Relaxed crystal structures

Ba13O (R3), no spin, relaxed in r2SCAN:
{"group": "R3", "cell": {"a": 16.579, "c": 11.234}, "sites": [["O", "3a", 0, 0, 0.25], ["Ba", "3a", 0, 0, 0.4727], ["Ba", "9b", 0.1588, 0.0447, 0.176], ["Ba", "9b", 0.8186, 0.9516, 0.8263], ["Ba", "9b", 0.2364, 0.9238, 0.5072], ["Ba", "9b", 0.7694, 0.0778, 0.5005]]}

Na9Ba4O (R3), relaxed in r2SCAN:
{"group": "R3", "cell": {"a": 14.664, "c": 9.972}, "sites": [["O", "3a", 0, 0, 0.25], ["Ba", "3a", 0, 0, 0.4983], ["Ba", "9b", 0.1792, 0.0451, 0.1667], ["Na", "9b", 0.8206, 0.9496, 0.8266], ["Na", "9b", 0.2288, 0.8954, 0.4706], ["Na", "9b", 0.7503, 0.0546, 0.5064]]}

Na9Ba4O (R3), relaxed in PBEsol:
{"group": "R3", "cell": {"a": 14.371, "c": 9.81}, "sites": [["O", "3a", 0, 0, 0.25], ["Ba", "3a", 0, 0, 0.5], ["Ba", "9b", 0.1811, 0.046, 0.1669], ["Na", "9b", 0.8222, 0.95, 0.8307], ["Na", "9b", 0.2268, 0.8973, 0.4738], ["Na", "9b", 0.753, 0.0575, 0.5054]]}
